Relaxed structures: Hf6Si2P

Films of Hf6Si2P with (10-10) faces were cut to different thicknesses. Each has the bulk's composition, and bare surfaces. Indices refer to the conventional cell of the ordered crystal (P-62m). The in-plane lattice was held at the bulk's, and all atoms relaxed.

Hf6Si2P (P-62m), relaxed in PBEsol:
{"group": "P-62m", "cell": {"a": 7.16, "c": 3.663}, "sites": [["Hf", "3f", 0, 0.7452, 0], ["Hf", "3g", 0, 0.4033, 0.5], ["P", "1b", 0, 0, 0.5], ["Si", "2c", "1/3", "2/3", 0]]}

The (10-10) surface of Hf6Si2P (P-62m), 6.2 Å film, relaxed in r2SCAN:
9
Lattice="7.2055 0 0 0 3.6916 0 0 0 17.9994" pbc="T T F"
Hf 2.025 1.846 6.667
Si 0.014 0 7.024
Hf 4.538 0 7.276
Hf 1.874 0 9
P 3.718 1.846 9
Hf 6.474 1.846 9
Hf 4.538 0 10.723
Si 0.014 0 10.975
Hf 2.025 1.846 11.333

The (10-10) surface of Hf6Si2P (P-62m), 6.2 Å film, relaxed in PBEsol:
9
Lattice="7.1598 0 0 0 3.6632 0 0 0 17.9994" pbc="T T F"
Hf 2.04 1.832 6.701
Si 0.012 0 7.029
Hf 4.508 0 7.301
Hf 1.856 0 9
P 3.679 1.832 9
Hf 6.404 1.832 9
Hf 4.508 0 10.698
Si 0.012 0 10.97
Hf 2.04 1.832 11.299

The (10-10) surface of Hf6Si2P (P-62m), 12.4 Å film, relaxed in r2SCAN:
18
Lattice="7.2055 0 0 0 3.6916 0 0 0 24.1999" pbc="T T F"
Hf 2.02 1.846 6.655
Si 0.02 0 7.039
Hf 4.54 0 7.205
P 3.68 1.846 8.826
Hf 1.834 0 9.036
Hf 6.501 1.846 8.978
Hf 4.494 0 10.536
Si 7.198 0 11.066
Hf 2.137 1.846 11.534
Hf 5.74 1.846 12.666
Si 3.596 0 13.134
Hf 0.891 0 13.664
Hf 5.437 0 15.164
Hf 2.898 1.846 15.222
P 0.077 1.846 15.374
Hf 0.937 0 16.995
Si 3.623 0 17.161
Hf 5.623 1.846 17.545

The (10-10) surface of Hf6Si2P (P-62m), 12.4 Å film, relaxed in PBEsol:
18
Lattice="7.1598 0 0 0 3.6632 0 0 0 24.1999" pbc="T T F"
Hf 2.029 1.832 6.701
Si 0.027 0 7.06
Hf 4.516 0 7.247
P 3.654 1.832 8.852
Hf 6.442 1.832 8.994
Hf 1.82 0 9.058
Hf 4.461 0 10.55
Si 7.148 0 11.07
Hf 2.121 1.832 11.534
Hf 5.701 1.832 12.666
Si 3.568 0 13.13
Hf 0.881 0 13.65
Hf 5.4 0 15.142
Hf 2.862 1.832 15.206
P 0.074 1.832 15.348
Hf 0.936 0 16.953
Si 3.607 0 17.14
Hf 5.609 1.832 17.499

The (10-10) surface of Hf6Si2P (P-62m), 18.6 Å film, relaxed in r2SCAN:
27
Lattice="7.2055 0 0 0 3.6916 0 0 0 30.4005" pbc="T T F"
Hf 2.027 1.846 6.636
Si 0.026 0 7.018
Hf 4.547 0 7.182
P 3.685 1.846 8.801
Hf 1.839 0 9.017
Hf 6.502 1.846 8.96
Hf 4.491 0 10.512
Si 7.189 0 11.043
Hf 2.139 1.846 11.501
Hf 5.743 1.846 12.663
Si 3.604 0 13.116
Hf 0.912 0 13.613
Hf 5.364 0 15.2
Hf 2.907 1.846 15.2
P 7.195 1.846 15.2
Hf 0.912 0 16.787
Si 3.604 0 17.285
Hf 5.743 1.846 17.738
Hf 2.139 1.846 18.899
Si 7.189 0 19.357
Hf 4.491 0 19.888
Hf 1.839 0 21.384
Hf 6.502 1.846 21.441
P 3.685 1.846 21.6
Hf 4.547 0 23.218
Si 0.026 0 23.382
Hf 2.027 1.846 23.765

The (10-10) surface of Hf6Si2P (P-62m), 18.6 Å film, relaxed in PBEsol:
27
Lattice="7.1598 0 0 0 3.6632 0 0 0 30.4005" pbc="T T F"
Hf 2.035 1.832 6.7
Si 0.032 0 7.06
Hf 4.524 0 7.241
P 3.661 1.832 8.844
Hf 6.444 1.832 8.996
Hf 1.826 0 9.057
Hf 4.46 0 10.544
Si 7.141 0 11.065
Hf 2.124 1.832 11.52
Hf 5.708 1.832 12.685
Si 3.58 0 13.129
Hf 0.906 0 13.619
Hf 5.327 0 15.2
Hf 2.881 1.832 15.2
P 7.15 1.832 15.2
Hf 0.906 0 16.781
Si 3.58 0 17.272
Hf 5.708 1.832 17.715
Hf 2.124 1.832 18.88
Si 7.141 0 19.335
Hf 4.46 0 19.856
Hf 1.826 0 21.343
Hf 6.444 1.832 21.405
P 3.661 1.832 21.556
Hf 4.524 0 23.159
Si 0.032 0 23.34
Hf 2.035 1.832 23.7
